Relaxed structures from a DFT study of HBr adsorbed on Si(110), with one H on each top Si atom

They can include metastable forms and reference structures, such as a clean host or a free molecule. Learned potentials proposed many of the starting structures, and made any amorphous part.

A slab (BrH25Si60), relaxed in r2SCAN+rVV10 with the first 24 atoms held:
86
Lattice="11.531 0 0 0 10.8715 0 0 0 27" pbc="T T F"
H 0 0.874 5
H 3.844 0.874 5
H 7.687 0.874 5
H 1.922 3.203 5
H 5.766 3.203 5
H 9.609 3.203 5
H 0 6.309 5
H 3.844 6.309 5
H 7.687 6.309 5
H 1.922 8.639 5
H 5.766 8.639 5
H 9.609 8.639 5
Si 0 0 6.214
Si 3.844 0 6.214
Si 7.687 0 6.214
Si 1.922 4.077 6.214
Si 5.766 4.077 6.214
Si 9.609 4.077 6.214
Si 0 5.436 6.214
Si 3.844 5.436 6.214
Si 7.687 5.436 6.214
Si 1.922 9.513 6.214
Si 5.766 9.513 6.214
Si 9.609 9.513 6.214
Si 0 1.359 8.129
Si 3.844 1.36 8.128
Si 7.688 1.36 8.129
Si 1.922 2.718 8.129
Si 5.766 2.718 8.129
Si 9.609 2.718 8.129
Si 0 6.795 8.129
Si 3.844 6.795 8.129
Si 7.688 6.795 8.129
Si 1.922 8.154 8.129
Si 5.766 8.153 8.127
Si 9.609 8.154 8.127
Si 0 0.002 10.048
Si 3.843 0.001 10.048
Si 7.689 0.001 10.049
Si 1.921 4.077 10.047
Si 5.766 4.076 10.049
Si 9.609 4.075 10.05
Si -0.001 5.436 10.048
Si 3.844 5.435 10.047
Si 7.688 5.435 10.048
Si 1.921 9.514 10.048
Si 5.766 9.515 10.043
Si 9.61 9.513 10.045
Si -0.001 1.359 11.97
Si 3.843 1.363 11.966
Si 7.688 1.355 11.972
Si 1.92 2.721 11.968
Si 5.768 2.719 11.971
Si 9.608 2.719 11.972
Si -0.001 6.795 11.968
Si 3.841 6.793 11.967
Si 7.691 6.795 11.968
Si 5.766 8.148 11.955
Si 1.921 8.155 11.968
Si 9.611 8.157 11.964
Si 1.921 4.087 13.879
Si 5.767 4.088 13.881
Si 9.608 4.088 13.883
Si 3.844 5.428 13.879
Si 7.688 5.433 13.883
Si 11.53 5.43 13.881
Si 1.92 9.521 13.88
Si 5.762 9.532 13.851
Si 9.615 9.513 13.882
Si -0.001 10.864 13.881
Si 3.837 10.868 13.877
Si 7.695 10.86 13.889
H 0 0.866 15.094
H 3.852 0.864 15.093
H 7.681 0.866 15.097
H 1.921 3.212 15.091
H 5.766 3.214 15.094
H 9.608 3.214 15.095
H 0 6.305 15.092
H 3.843 6.305 15.09
H 7.686 6.311 15.093
H 1.925 8.648 15.093
H 5.738 8.635 15.056
H 9.624 8.624 15.081
H 6.756 8.839 16.566
Br 7.597 9.059 17.699

A slab (BrH25Si60), relaxed in r2SCAN+rVV10 with the first 24 atoms held:
86
Lattice="11.531 0 0 0 10.8715 0 0 0 27" pbc="T T F"
H 0 0.874 5
H 3.844 0.874 5
H 7.687 0.874 5
H 1.922 3.203 5
H 5.766 3.203 5
H 9.609 3.203 5
H 0 6.309 5
H 3.844 6.309 5
H 7.687 6.309 5
H 1.922 8.639 5
H 5.766 8.639 5
H 9.609 8.639 5
Si 0 0 6.214
Si 3.844 0 6.214
Si 7.687 0 6.214
Si 1.922 4.077 6.214
Si 5.766 4.077 6.214
Si 9.609 4.077 6.214
Si 0 5.436 6.214
Si 3.844 5.436 6.214
Si 7.687 5.436 6.214
Si 1.922 9.513 6.214
Si 5.766 9.513 6.214
Si 9.609 9.513 6.214
Si 0 1.359 8.129
Si 3.844 1.359 8.128
Si 7.687 1.359 8.129
Si 1.922 2.718 8.127
Si 5.766 2.718 8.127
Si 9.609 2.718 8.129
Si 0 6.796 8.128
Si 3.844 6.795 8.13
Si 7.688 6.796 8.128
Si 1.922 8.154 8.129
Si 5.766 8.154 8.129
Si 9.609 8.154 8.128
Si 1.922 4.079 10.043
Si 5.766 4.079 10.043
Si 9.609 4.078 10.048
Si 0 5.438 10.048
Si 7.688 5.438 10.048
Si 9.609 9.512 10.047
Si 0 10.87 10.048
Si 3.844 10.87 10.047
Si 7.687 10.87 10.048
Si 3.844 5.437 10.05
Si 1.923 9.511 10.05
Si 5.765 9.511 10.05
Si 0 1.359 11.966
Si 3.844 1.365 11.961
Si 7.688 1.359 11.966
Si 1.919 2.721 11.96
Si 5.768 2.721 11.96
Si 9.609 2.719 11.968
Si 0 6.796 11.969
Si 3.844 6.785 11.98
Si 7.688 6.796 11.969
Si 1.925 8.151 11.971
Si 5.763 8.151 11.971
Si 9.609 8.156 11.968
Si 1.915 4.08 13.874
Si 5.771 4.08 13.874
Si 9.609 4.085 13.88
Si 3.843 5.414 13.895
Si 7.688 5.428 13.879
Si 11.53 5.428 13.879
Si 1.919 9.523 13.881
Si 5.768 9.523 13.881
Si 9.609 9.523 13.879
Si -0.001 10.867 13.879
Si 3.844 10.863 13.867
Si 7.688 10.867 13.879
H 0.001 0.869 15.092
H 3.844 0.87 15.084
H 7.686 0.869 15.092
H 1.89 3.186 15.071
H 5.797 3.187 15.071
H 9.609 3.21 15.092
H 0.003 6.3 15.093
H 3.843 6.291 15.105
H 7.684 6.3 15.093
H 9.609 8.649 15.092
H 1.927 8.654 15.097
H 5.76 8.654 15.097
H 3.85 2.308 16.557
Br 3.836 3.199 17.667

A slab (BrH25Si60), relaxed in r2SCAN+rVV10 with the first 24 atoms held:
86
Lattice="11.531 0 0 0 10.8715 0 0 0 27" pbc="T T F"
H 0 0.874 5
H 3.844 0.874 5
H 7.687 0.874 5
H 1.922 3.203 5
H 5.766 3.203 5
H 9.609 3.203 5
H 0 6.309 5
H 3.844 6.309 5
H 7.687 6.309 5
H 1.922 8.639 5
H 5.766 8.639 5
H 9.609 8.639 5
Si 0 0 6.214
Si 3.844 0 6.214
Si 7.687 0 6.214
Si 1.922 4.077 6.214
Si 5.766 4.077 6.214
Si 9.609 4.077 6.214
Si 0 5.436 6.214
Si 3.844 5.436 6.214
Si 7.687 5.436 6.214
Si 1.922 9.513 6.214
Si 5.766 9.513 6.214
Si 9.609 9.513 6.214
Si 0 1.36 8.127
Si 3.844 1.359 8.129
Si 7.687 1.36 8.127
Si 1.922 2.718 8.129
Si 5.765 2.718 8.129
Si 9.61 2.718 8.129
Si 0 6.795 8.129
Si 3.844 6.795 8.128
Si 7.687 6.795 8.129
Si 1.922 8.154 8.129
Si 5.765 8.153 8.129
Si 9.609 8.153 8.129
Si 0 -0.001 10.045
Si 3.843 -0.001 10.048
Si 1.921 4.077 10.048
Si 5.765 4.079 10.048
Si 9.61 4.078 10.048
Si 0 5.438 10.049
Si 3.843 5.436 10.048
Si 7.688 5.437 10.049
Si 1.922 9.511 10.049
Si 5.765 9.512 10.048
Si 9.61 9.512 10.048
Si 7.688 10.87 10.043
Si 0.001 1.356 11.964
Si 3.843 1.359 11.968
Si 7.688 1.364 11.955
Si 1.921 2.718 11.968
Si 5.764 2.719 11.967
Si 9.613 2.719 11.967
Si 3.842 6.793 11.969
Si 7.689 6.795 11.971
Si 11.53 6.795 11.972
Si 1.921 8.154 11.97
Si 5.765 8.151 11.967
Si 9.609 8.159 11.971
Si 0.005 0 13.881
Si 1.921 4.083 13.881
Si 5.766 4.085 13.879
Si 9.609 4.081 13.881
Si -0.001 5.425 13.882
Si 3.843 5.426 13.88
Si 7.689 5.426 13.881
Si 1.921 9.521 13.881
Si 5.76 9.517 13.878
Si 9.615 9.525 13.887
Si 3.842 10.864 13.88
Si 7.683 10.855 13.853
H 0.013 0.887 15.082
H 3.846 0.866 15.093
H 7.66 0.884 15.056
H 1.922 3.208 15.093
H 5.767 3.209 15.091
H 9.608 3.203 15.092
H 3.844 6.301 15.092
H 7.689 6.299 15.094
H 11.529 6.299 15.095
H 1.921 8.648 15.094
H 5.773 8.649 15.095
H 9.601 8.648 15.097
H 8.757 0.668 16.544
Br 9.539 0.395 17.707

A slab (BrH25Si60), relaxed in r2SCAN+rVV10 with the first 24 atoms held:
86
Lattice="11.531 0 0 0 10.8715 0 0 0 27" pbc="T T F"
H 0 0.874 5
H 3.844 0.874 5
H 7.687 0.874 5
H 1.922 3.203 5
H 5.766 3.203 5
H 9.609 3.203 5
H 0 6.309 5
H 3.844 6.309 5
H 7.687 6.309 5
H 1.922 8.639 5
H 5.766 8.639 5
H 9.609 8.639 5
Si 0 0 6.214
Si 3.844 0 6.214
Si 7.687 0 6.214
Si 1.922 4.077 6.214
Si 5.766 4.077 6.214
Si 9.609 4.077 6.214
Si 0 5.436 6.214
Si 3.844 5.436 6.214
Si 7.687 5.436 6.214
Si 1.922 9.513 6.214
Si 5.766 9.513 6.214
Si 9.609 9.513 6.214
Si 0 1.359 8.129
Si 3.844 1.359 8.129
Si 7.687 1.359 8.129
Si 1.922 2.717 8.127
Si 5.766 2.718 8.127
Si 9.609 2.718 8.129
Si 0 6.796 8.129
Si 3.844 6.796 8.129
Si 7.688 6.796 8.129
Si 1.922 8.154 8.129
Si 5.766 8.154 8.129
Si 9.609 8.154 8.129
Si 0 -0.001 10.048
Si 3.844 -0.001 10.048
Si 1.921 4.079 10.043
Si 5.766 4.079 10.043
Si 9.609 4.078 10.048
Si 0 5.438 10.048
Si 3.844 5.437 10.049
Si 7.688 5.438 10.048
Si 1.923 9.511 10.05
Si 5.765 9.511 10.05
Si 9.609 9.512 10.048
Si 7.687 10.87 10.048
Si 0 1.36 11.967
Si 3.844 1.364 11.964
Si 7.688 1.36 11.967
Si 1.92 2.721 11.96
Si 5.767 2.721 11.96
Si 9.609 2.72 11.968
Si 0 6.796 11.97
Si 3.844 6.787 11.976
Si 7.687 6.796 11.97
Si 1.924 8.153 11.972
Si 5.763 8.153 11.972
Si 9.609 8.155 11.969
Si 1.917 4.082 13.872
Si 5.771 4.082 13.872
Si 9.609 4.085 13.881
Si 3.844 5.42 13.892
Si 7.689 5.428 13.88
Si 11.53 5.428 13.88
Si 1.921 9.524 13.881
Si 5.766 9.524 13.881
Si 9.609 9.523 13.879
Si -0.001 10.867 13.879
Si 3.844 10.867 13.873
Si 7.688 10.867 13.879
H 0 0.869 15.092
H 3.844 0.871 15.09
H 7.688 0.869 15.092
H 1.895 3.186 15.069
H 5.793 3.187 15.069
H 9.609 3.21 15.093
H 0.003 6.301 15.094
H 3.844 6.298 15.1
H 7.684 6.301 15.094
H 9.609 8.65 15.092
H 1.926 8.654 15.096
H 5.762 8.654 15.096
H 3.854 2.829 16.553
Br 3.84 3.659 17.707
